Relaxed structures from a DFT study of interstitial Ni at the threading mixed (a+c) dislocation in GaN (P63mc)

They can include metastable forms and reference structures, such as a clean host or a free molecule. Learned potentials proposed many of the starting structures, and made any amorphous part.

The defect in the dipole's cell (Ga336N336Ni, charge -1, net moment 1 μB), relaxed in r2SCAN:
673
Lattice="19.2073 -19.3712 2.4399 18.9034 19.3712 -3.2153 0 0 10.3674" pbc="T T T"
N 21.717 9.217 -1.766
N 16.964 12.007 -1.821
N 23.351 11.994 -1.777
N 20.186 11.986 -1.729
N 15.553 14.889 -1.708
N 18.782 14.772 -1.608
N 21.955 14.762 -1.608
Ga 28.045 7.445 -1.509
Ga 13.675 10.192 -1.545
Ga 15.297 7.305 -1.376
Ga 26.456 10.16 -1.367
N 20.663 17.541 -1.394
N 17.5 17.589 -1.376
Ga 16.898 10.131 -1.253
Ga 15.351 12.998 -1.259
Ga 24.915 7.424 -1.203
Ga 23.307 10.158 -1.17
Ga 24.95 12.915 -1.172
Ga 26.619 4.715 -1.139
Ga 18.548 7.357 -1.135
Ga 21.758 7.391 -1.084
Ga 20.122 10.135 -1.131
Ga 18.592 12.906 -1.086
Ga 21.79 12.908 -1.065
Ga 23.503 4.653 -0.951
Ga 20.328 4.618 -0.921
Ga 17.213 15.711 -0.931
Ga 20.399 15.676 -0.898
Ga 28.584 2.081 -0.821
Ga 22.28 1.873 -0.657
Ga 25.431 1.928 -0.728
Ga 19.119 18.46 -0.665
Ga 35.339 0.967 -0.59
Ga 32.197 1.235 -0.598
Ga 19.125 1.831 -0.639
Ga 30.289 -0.539 -0.516
Ga 27.273 -0.767 -0.413
N 32.571 4.779 -0.366
N 7.084 4.641 -0.276
Ga 12.847 0.543 -0.129
Ga 34.167 3.77 -0.1
N 10.359 4.578 -0.11
N 8.861 7.392 -0.068
Ga 9.887 0.844 0.036
Ga 3.579 0.922 0.073
Ga 6.741 0.915 0.052
N 10.522 10.196 0.088
N 12.124 7.321 0.222
Ga 16.773 -3.797 0.307
Ga 5.45 3.698 0.272
Ga 8.66 3.668 0.336
N 29.56 4.797 0.263
N 13.729 4.406 0.413
N 27.985 7.469 0.431
N 13.752 10.151 0.426
Ga 7.211 6.471 0.451
Ga 11.931 3.58 0.561
Ga 10.431 6.419 0.639
N 15.338 7.276 0.597
N 26.413 10.182 0.577
Ga 31.204 -6.288 0.726
N 12.2 -4.774 0.727
Ga 31.193 4.065 0.719
N 24.894 7.419 0.743
N 16.935 10.117 0.713
N 15.429 12.978 0.713
Ga 15.392 -6.589 0.829
N 26.591 4.695 0.802
N 18.57 7.33 0.828
N 20.129 10.132 0.826
N 23.288 10.166 0.781
N 24.91 12.946 0.777
N 10.645 -7.44 0.887
N 17.122 4.505 0.922
Ga 29.611 6.6 0.883
N 21.761 7.377 0.87
Ga 12.09 9.211 0.862
N 18.61 12.916 0.875
N 21.774 12.928 0.889
N 20.354 4.584 1.039
N 23.512 4.63 1
Ga 13.678 6.294 1.023
N 17.289 15.743 1.031
Ga 13.843 -9.274 1.073
N 33.578 -1.577 1.091
N 28.635 2.018 1.13
Ga 28.024 9.27 1.063
Ga 13.744 12.021 1.088
N 20.398 15.713 1.057
N 7.558 -7.389 1.243
Ga 13.841 -4.061 1.185
N 25.46 1.898 1.229
Ga 15.293 9.165 1.202
Ga 12.277 -6.586 1.336
N 9.233 -4.668 1.274
N 32.235 1.348 1.336
N 15.998 1.644 1.342
N 19.151 1.785 1.32
N 22.309 1.841 1.3
Ga 26.505 6.534 1.309
Ga 24.886 9.248 1.346
N 19.096 18.507 1.288
N 30.286 -0.501 1.406
N 35.387 1.068 1.365
Ga 28.196 3.843 1.392
Ga 16.956 6.4 1.406
Ga 18.522 9.197 1.419
Ga 16.966 11.973 1.388
Ga 10.695 -9.244 1.502
N 6.178 -4.609 1.51
Ni 30.947 -3.707 1.498
Ga 33.246 -3.446 1.548
N 27.284 -0.781 1.53
Ga 20.191 6.452 1.548
Ga 23.371 6.483 1.515
Ga 21.726 9.224 1.465
Ga 20.183 11.971 1.497
Ga 23.357 11.989 1.457
N 11.204 -1.986 1.564
N 21.047 -0.959 1.633
N 24.191 -0.912 1.58
Ga 15.587 3.52 1.574
Ga 18.803 14.743 1.622
Ga 21.952 14.745 1.625
Ga 15.674 14.79 1.558
N 8.07 -1.849 1.693
N 14.753 -1.364 1.696
N 17.881 -1.052 1.708
Ga 18.8 3.656 1.734
Ga 25.126 3.747 1.663
Ga 9.17 -6.506 1.786
N 29.084 -3.381 1.787
N 4.917 -1.83 1.78
Ga 35.2 -0.808 1.815
N 12.828 0.572 1.801
Ga 21.988 3.703 1.754
N 34.144 3.869 1.834
Ga 17.49 17.547 1.848
Ga 20.643 17.518 1.837
Ga 10.835 -3.823 1.853
N 22.967 -3.707 1.899
N 26.117 -3.662 1.902
Ga 32.11 -0.615 1.907
Ga 27.119 1.076 1.948
N 19.838 -3.747 1.996
N 3.61 0.947 2.028
N 6.768 0.942 2.006
N 9.902 0.884 1.987
Ga 23.946 0.959 2.009
Ga 30.356 1.462 2.007
N 23.075 -14.724 2.132
N 24.794 -6.463 2.123
Ga 7.78 -3.708 2.145
Ga 17.655 0.836 2.091
Ga 20.787 0.915 2.055
N 19.904 -14.722 2.206
N 24.827 -11.97 2.246
N 23.26 -9.231 2.242
N 21.604 -6.49 2.163
N 16.753 -3.881 2.243
Ga 14.649 0.582 2.242
Ga 33.852 2.012 2.15
N 5.476 3.722 2.23
N 21.629 -11.983 2.269
N 26.482 -9.2 2.294
N 28.052 -6.388 2.254
Ga 4.654 -3.69 2.276
Ga 22.68 -1.836 2.343
Ga 25.833 -1.779 2.303
Ga 28.948 -1.577 2.25
N 8.691 3.702 2.298
N 16.783 -14.663 2.401
N 18.472 -11.973 2.437
N 20.085 -9.251 2.35
N 18.461 -6.54 2.36
Ga 19.53 -1.881 2.417
Ga 12.876 -1.396 2.403
Ga 9.713 -1 2.391
N 7.232 6.488 2.411
Ga 16.378 -2.034 2.523
Ga 3.371 -0.919 2.516
Ga 6.536 -0.927 2.466
N 11.963 3.6 2.518
N 31.067 3.772 2.536
Ga 19.618 -18.45 2.56
N 16.933 -9.26 2.617
Ga 24.598 -4.586 2.61
N 10.466 6.433 2.606
Ga 21.481 -15.683 2.74
N 31.411 -6.376 2.739
Ga 21.452 -4.625 2.659
Ga 27.838 -4.478 2.672
Ga 11.565 1.706 2.716
Ga 8.392 1.822 2.732
Ga 5.224 1.854 2.726
N 15.335 -11.939 2.759
Ga 23.225 -7.374 2.812
Ga 26.441 -7.319 2.845
N 15.334 -6.562 2.768
Ga 18.367 -4.686 2.843
Ga 2.061 1.852 2.757
N 29.546 6.541 2.822
N 12.127 9.197 2.837
Ga 18.34 -15.679 2.858
Ga 20.062 -12.921 2.948
Ga 23.224 -12.906 2.853
Ga 21.692 -10.155 2.929
Ga 24.872 -10.122 2.894
Ga 20.077 -7.414 2.935
Ga 7.104 4.617 2.945
Ga 32.675 4.684 2.882
Ga 28.084 -10.109 3.021
N 13.787 -9.242 3.013
N 13.722 -3.778 3.002
N 13.739 6.299 3.002
N 27.973 9.242 3.003
Ga 18.548 -10.167 3.117
Ga 29.714 -7.264 3.118
Ga 10.363 4.538 3.103
Ga 8.85 7.383 3.147
N 13.768 12.043 3.064
Ga 16.937 -12.893 3.187
N 12.207 -11.897 3.203
Ga 16.962 -7.444 3.229
N 15.325 9.165 3.176
N 12.215 -6.528 3.275
Ga 15.31 -4.724 3.324
N 28.099 3.743 3.332
N 26.45 6.488 3.253
N 24.859 9.231 3.292
Ga 10.49 10.192 3.296
N 10.64 -9.209 3.443
N 16.984 6.379 3.373
Ga 12.083 7.305 3.43
N 18.54 9.191 3.381
N 21.721 9.214 3.418
N 16.99 11.984 3.357
N 23.354 11.993 3.407
Ga 15.412 -10.149 3.45
Ga 31.762 -4.435 3.489
N 33.49 -3.441 3.515
N 15.537 3.523 3.517
Ga 29.699 4.743 3.51
N 20.184 6.427 3.505
N 23.34 6.45 3.466
N 20.195 11.981 3.455
N 15.588 14.815 3.515
Ga 13.832 -12.81 3.603
N 25.066 3.686 3.611
Ga 13.763 4.425 3.647
Ga 13.694 10.16 3.647
N 18.786 14.765 3.585
N 21.957 14.76 3.579
Ga 13.839 -7.449 3.671
N 9.112 -6.464 3.729
N 18.764 3.624 3.693
N 21.942 3.659 3.708
Ga 28.045 7.446 3.675
N 10.741 -3.738 3.788
N 35.195 -0.763 3.767
N 32.134 -0.585 3.844
Ga 15.303 7.293 3.811
Ga 26.457 10.16 3.817
N 20.66 17.538 3.793
N 17.489 17.57 3.809
Ga 12.268 -10.112 3.872
N 27.079 0.987 3.909
N 30.3 1.339 3.948
Ga 16.91 10.114 3.933
Ga 15.378 12.929 3.938
Ga 12.352 -4.73 3.973
N 17.61 0.793 4.04
N 20.738 0.865 4.009
N 23.893 0.903 3.965
Ga 26.622 4.713 4.046
Ga 24.917 7.422 3.981
Ga 23.309 10.157 4.015
Ga 24.951 12.914 4.013
Ga 10.713 -7.421 4.132
N 7.718 -3.657 4.09
N 33.857 2.092 4.103
Ga 17.082 4.559 4.137
Ga 18.553 7.35 4.05
Ga 21.761 7.388 4.101
Ga 20.127 10.131 4.054
Ga 18.601 12.896 4.099
Ga 21.794 12.906 4.12
N 4.616 -3.648 4.226
N 28.976 -1.755 4.217
N 14.613 0.552 4.175
Ga 23.508 4.649 4.234
N 22.642 -1.887 4.297
N 25.812 -1.838 4.26
Ga 33.571 -1.686 4.324
N 12.824 -1.323 4.338
N 9.656 -0.948 4.35
Ga 20.332 4.615 4.264
Ga 17.215 15.695 4.276
Ga 20.399 15.673 4.291
N 19.485 -1.936 4.371
N 6.483 -0.88 4.421
Ga 28.599 2.075 4.367
N 19.651 -18.411 4.515
Ga 7.587 -7.39 4.484
Ga 9.266 -4.694 4.518
N 16.378 -2.114 4.473
N 3.331 -0.875 4.47
Ga 19.131 1.828 4.545
Ga 22.291 1.869 4.527
Ga 25.45 1.915 4.459
Ga 19.109 18.453 4.518
N 21.414 -4.665 4.61
N 24.606 -4.622 4.567
Ga 35.372 0.997 4.6
Ga 32.217 1.245 4.581
Ga 15.98 1.721 4.565
N 21.503 -15.656 4.693
Ga 6.178 -4.625 4.747
N 27.912 -4.547 4.656
Ga 30.34 -0.547 4.65
N 11.504 1.789 4.673
N 2.02 1.895 4.711
N 5.184 1.894 4.68
N 8.355 1.869 4.689
N 18.354 -15.629 4.806
N 23.233 -12.89 4.807
N 23.203 -7.39 4.768
N 26.435 -7.345 4.811
N 18.294 -4.743 4.786
Ga 11.154 -2.072 4.799
Ga 24.202 -0.886 4.811
Ga 27.353 -0.813 4.773
N 32.571 4.782 4.819
N 20.057 -12.898 4.896
N 21.677 -10.152 4.879
N 24.874 -10.123 4.851
N 20.032 -7.433 4.882
Ga 8.041 -1.882 4.92
Ga 14.729 -1.281 4.935
Ga 17.87 -0.991 4.93
Ga 21.04 -0.922 4.86
N 7.086 4.64 4.907
N 28.105 -10.116 4.987
Ga 4.893 -1.852 5.01
N 16.91 -12.862 5.129
N 18.512 -10.164 5.061
N 29.722 -7.301 5.088
Ga 22.984 -3.675 5.126
Ga 26.19 -3.629 5.108
Ga 12.85 0.542 5.055
Ga 34.172 3.782 5.083
N 10.361 4.577 5.074
N 8.86 7.388 5.113
N 16.893 -7.474 5.171
Ga 19.842 -3.708 5.229
Ga 9.889 0.844 5.22
Ga 6.745 0.915 5.236
Ga 18.115 -17.489 5.276
Ga 24.791 -6.432 5.349
N 15.193 -4.815 5.26
Ga 29.514 -3.585 5.316
Ga 3.587 0.923 5.257
N 10.517 10.186 5.264
Ga 19.961 -14.75 5.441
Ga 23.112 -14.748 5.361
N 15.356 -10.162 5.391
Ga 21.612 -6.462 5.394
N 31.407 -4.419 5.386
N 29.556 4.795 5.448
N 12.123 7.32 5.405
N 13.765 -12.842 5.543
Ga 21.661 -11.989 5.502
Ga 24.838 -11.975 5.471
Ga 23.271 -9.214 5.471
Ga 26.47 -9.189 5.515
Ga 28.025 -6.39 5.466
Ga 16.781 -3.797 5.49
Ga 5.452 3.698 5.456
Ga 8.661 3.668 5.52
Ga 16.86 -14.709 5.641
Ga 20.115 -9.24 5.587
N 13.763 -7.483 5.61
Ga 18.487 -6.511 5.6
N 13.731 4.407 5.598
Ga 7.21 6.469 5.634
N 27.983 7.469 5.615
N 13.729 10.173 5.62
Ga 18.526 -11.988 5.676
Ga 11.933 3.58 5.745
N 12.204 -10.139 5.812
Ga 10.43 6.417 5.823
N 15.333 7.285 5.783
N 26.411 10.183 5.761
Ga 16.982 -9.269 5.859
Ga 31.307 -6.335 5.895
N 12.203 -4.774 5.91
Ga 31.191 4.071 5.903
N 24.894 7.419 5.927
N 16.927 10.125 5.898
N 15.387 12.962 5.902
Ga 15.402 -11.975 6
Ga 15.394 -6.589 6.013
N 26.594 4.69 5.988
N 18.568 7.334 6.013
N 20.123 10.137 6.011
N 23.285 10.168 5.965
N 24.905 12.947 5.961
N 10.646 -7.44 6.071
N 17.122 4.509 6.107
Ga 29.608 6.599 6.068
N 21.761 7.378 6.054
Ga 12.082 9.208 6.051
N 18.587 12.919 6.059
N 21.764 12.93 6.073
N 20.355 4.585 6.223
N 23.516 4.627 6.184
Ga 13.677 6.296 6.208
Ga 28.022 9.27 6.246
N 17.157 15.73 6.226
N 20.35 15.709 6.244
Ga 13.844 -9.273 6.257
N 33.523 -1.654 6.277
N 28.643 2.003 6.318
Ga 13.692 12.059 6.277
Ga 12.274 -11.937 6.447
N 7.56 -7.389 6.427
Ga 13.843 -4.061 6.367
N 25.475 1.882 6.416
Ga 15.281 9.18 6.387
Ga 12.278 -6.586 6.52
N 9.234 -4.668 6.457
Ga 33.201 -3.552 6.497
N 32.24 1.323 6.524
N 15.999 1.646 6.526
N 19.154 1.786 6.504
N 22.315 1.839 6.484
Ga 26.505 6.53 6.493
Ga 24.884 9.248 6.529
N 19.062 18.497 6.471
N 30.308 -0.554 6.581
N 35.374 1.031 6.559
Ga 28.197 3.831 6.578
Ga 16.953 6.405 6.59
Ga 18.515 9.203 6.604
Ga 21.722 9.227 6.649
Ga 16.942 11.986 6.582
Ga 23.35 11.992 6.641
Ga 10.696 -9.243 6.685
N 6.179 -4.609 6.695
N 11.205 -1.986 6.748
N 27.335 -0.841 6.718
Ga 20.19 6.454 6.732
Ga 23.372 6.482 6.699
Ga 20.169 11.979 6.681
Ga 15.45 14.808 6.684
N 21.055 -0.959 6.816
N 24.209 -0.917 6.764
Ga 15.585 3.522 6.756
Ga 25.131 3.738 6.845
Ga 18.726 14.748 6.804
Ga 21.923 14.748 6.807
N 8.07 -1.85 6.877
N 14.756 -1.362 6.88
N 17.885 -1.051 6.891
Ga 18.8 3.658 6.917
Ga 21.989 3.702 6.937
Ga 9.171 -6.506 6.97
Ga 10.836 -3.823 7.037
N 4.917 -1.831 6.965
Ga 35.17 -0.855 7
N 12.829 0.572 6.984
N 34.144 3.861 7.018
Ga 17.444 17.539 7.035
Ga 20.62 17.517 7.019
N 22.989 -3.707 7.079
N 26.169 -3.669 7.06
Ga 32.12 -0.607 7.102
Ga 27.135 1.039 7.123
N 18.079 -17.437 7.23
N 19.847 -3.746 7.179
N 3.608 0.945 7.212
N 6.768 0.941 7.19
N 9.902 0.884 7.171
Ga 20.79 0.915 7.238
Ga 23.951 0.955 7.192
Ga 30.349 1.431 7.185
N 23.078 -14.723 7.315
N 21.607 -6.489 7.346
N 24.799 -6.465 7.308
Ga 7.78 -3.708 7.33
N 29.419 -3.563 7.261
Ga 17.656 0.837 7.273
Ga 33.85 2.005 7.335
N 19.912 -14.714 7.39
N 24.826 -11.972 7.429
N 23.261 -9.229 7.425
N 28.041 -6.433 7.428
N 16.757 -3.88 7.425
Ga 29.002 -1.662 7.425
Ga 14.65 0.582 7.426
N 5.474 3.719 7.413
N 21.631 -11.98 7.453
N 20.087 -9.249 7.534
N 26.477 -9.209 7.476
N 18.463 -6.538 7.543
Ga 4.654 -3.69 7.462
Ga 22.688 -1.836 7.523
Ga 25.846 -1.79 7.484
N 8.691 3.7 7.482
N 16.789 -14.655 7.585
N 18.474 -11.969 7.62
Ga 19.535 -1.88 7.599
Ga 12.877 -1.396 7.586
Ga 9.713 -1.001 7.575
Ga 6.535 -0.928 7.65
N 7.227 6.481 7.594
Ga 19.632 -18.443 7.743
Ga 16.381 -2.033 7.706
Ga 3.368 -0.921 7.701
N 11.964 3.6 7.702
N 31.07 3.767 7.717
N 16.933 -9.257 7.801
N 31.343 -6.357 7.847
Ga 21.462 -4.623 7.84
Ga 24.618 -4.587 7.785
Ga 27.82 -4.528 7.82
N 10.465 6.431 7.79
Ga 21.485 -15.68 7.924
N 15.335 -11.937 7.943
Ga 11.565 1.705 7.9
Ga 2.057 1.848 7.941
Ga 8.392 1.821 7.916
Ga 5.222 1.852 7.91
Ga 18.349 -15.667 8.044
Ga 23.224 -12.907 8.037
Ga 23.225 -7.373 7.997
Ga 26.429 -7.334 8.04
N 15.335 -6.56 7.951
Ga 18.372 -4.684 8.025
N 29.546 6.54 8.005
N 12.117 9.199 8.024
Ga 20.065 -12.916 8.132
Ga 21.692 -10.153 8.112
Ga 24.868 -10.127 8.078
Ga 20.079 -7.412 8.118
Ga 7.101 4.613 8.129
Ga 32.676 4.681 8.065
Ga 28.078 -10.118 8.204
N 13.786 -9.241 8.197
N 13.723 -3.777 8.184
N 13.738 6.302 8.185
N 27.973 9.242 8.187
N 13.701 12.106 8.247
Ga 18.549 -10.164 8.3
Ga 29.673 -7.288 8.299
Ga 10.363 4.537 8.287
Ga 8.844 7.373 8.332
Ga 16.939 -12.887 8.371
N 12.205 -11.897 8.388
Ga 16.963 -7.442 8.413
Ga 31.28 -4.469 8.439
N 26.448 6.49 8.436
N 15.31 9.185 8.357
N 12.214 -6.527 8.459
Ga 15.311 -4.722 8.507
N 33.086 -3.576 8.471
N 28.097 3.746 8.515
N 24.857 9.232 8.476
Ga 10.466 10.177 8.481
Ga 15.412 -10.146 8.634
N 10.639 -9.208 8.627
N 16.979 6.387 8.556
N 23.337 6.453 8.649
Ga 12.082 7.308 8.615
N 18.53 9.201 8.565
N 15.535 3.526 8.699
Ga 29.701 4.741 8.692
N 20.18 6.431 8.689
Ga 13.832 -12.806 8.787
N 25.06 3.692 8.791
Ga 13.762 4.427 8.83
Ga 13.838 -7.448 8.854
N 9.11 -6.463 8.913
N 35.111 -0.827 8.946
N 18.759 3.627 8.876
N 21.937 3.662 8.89
N 10.738 -3.738 8.972
N 32.077 -0.605 9.04
Ga 12.266 -10.111 9.056
N 23.878 0.908 9.147
N 27.052 1.002 9.08
N 30.277 1.331 9.122
Ga 12.352 -4.728 9.156
N 17.605 0.794 9.223
N 20.73 0.867 9.191
Ga 10.711 -7.419 9.315
N 7.711 -3.658 9.275
N 33.839 2.077 9.282
Ga 17.078 4.563 9.319
N 4.598 -3.649 9.412
N 25.762 -1.838 9.44
N 28.876 -1.685 9.363
N 14.61 0.553 9.359
N 22.615 -1.887 9.477
Ga 33.455 -1.766 9.505
N 12.821 -1.322 9.522
N 9.653 -0.948 9.534
N 19.472 -1.936 9.554
N 6.476 -0.881 9.605
N 19.647 -18.418 9.699
Ga 7.583 -7.389 9.668
Ga 9.262 -4.693 9.702
N 24.519 -4.635 9.738
N 16.373 -2.114 9.656
N 3.316 -0.878 9.654
Ga 15.976 1.723 9.748
N 21.381 -4.672 9.789
N 27.63 -4.607 9.755
N 21.5 -15.66 9.877
Ga 6.167 -4.623 9.931
N 11.501 1.789 9.857
N 2.009 1.89 9.894
N 5.179 1.893 9.864
N 8.352 1.869 9.872
N 18.349 -15.641 9.993
N 23.229 -12.895 9.991
N 24.864 -10.132 10.035
N 23.187 -7.399 9.951
N 26.406 -7.365 10.002
N 18.281 -4.746 9.969
Ga 11.151 -2.072 9.982
Ga 21.024 -0.919 10.044
Ga 24.167 -0.879 9.994
N 20.054 -12.904 10.081
N 21.671 -10.157 10.063
N 20.024 -7.437 10.065
Ga 8.036 -1.882 10.104
Ga 14.725 -1.28 10.118
Ga 17.862 -0.989 10.113
N 18.509 -10.167 10.245
N 28.089 -10.136 10.168
N 30.697 -4.58 10.199
Ga 29.074 -3.466 10.236
Ga 4.883 -1.852 10.193
N 16.909 -12.866 10.313
N 29.662 -7.35 10.268
Ga 22.935 -3.675 10.312
Ga 26.057 -3.634 10.312
N 16.889 -7.476 10.355
N 15.187 -4.816 10.444
Ga 19.823 -3.708 10.414
Ga 18.106 -17.505 10.461
Ga 23.109 -14.752 10.545
Ga 24.77 -6.437 10.532
Ga 19.957 -14.756 10.625
N 15.355 -10.164 10.575
Ga 21.601 -6.464 10.578
Ga 27.99 -6.379 10.648
N 13.766 -12.844 10.726
Ga 21.658 -11.993 10.686
Ga 24.835 -11.981 10.656
Ga 23.264 -9.22 10.655
Ga 26.461 -9.199 10.699
Ga 16.858 -14.713 10.825
Ga 20.111 -9.243 10.771
N 13.761 -7.484 10.794
Ga 18.482 -6.512 10.784
Ga 18.524 -11.991 10.86
N 12.204 -10.14 10.995
Ga 16.98 -9.27 11.043
Ga 15.402 -11.976 11.184
Ga 12.274 -11.938 11.63
N 18.055 -17.459 12.412
